Relaxed surfaces of ZnSnSb2 (R3m)

Miller indices refer to the conventional cell with roughly a = 4.4 Å, c = 21.9 Å. A slab's termination, or an adsorbate's site, needn't be the most stable one. Unless it was free, the lattice is the bulk crystal's, which may come from another functional.

A (0001) slab (4 Sb, 2 Sn and 2 Zn atoms), relaxed in r2SCAN+rVV10 with the first 4 atoms held:
8
Lattice="4.4438 0 0 -2.2219 3.8485 0 0 0 26.0382" pbc="T T F"
Sb 2.222 1.283 11.195
Zn 0 2.566 11.65
Sb 0 2.566 14.388
Sn 0 0 15.658
Sb 0 0 7.101
Sn 2.222 1.283 8.384
Sb 0 0 18.5
Zn 2.222 1.283 18.534
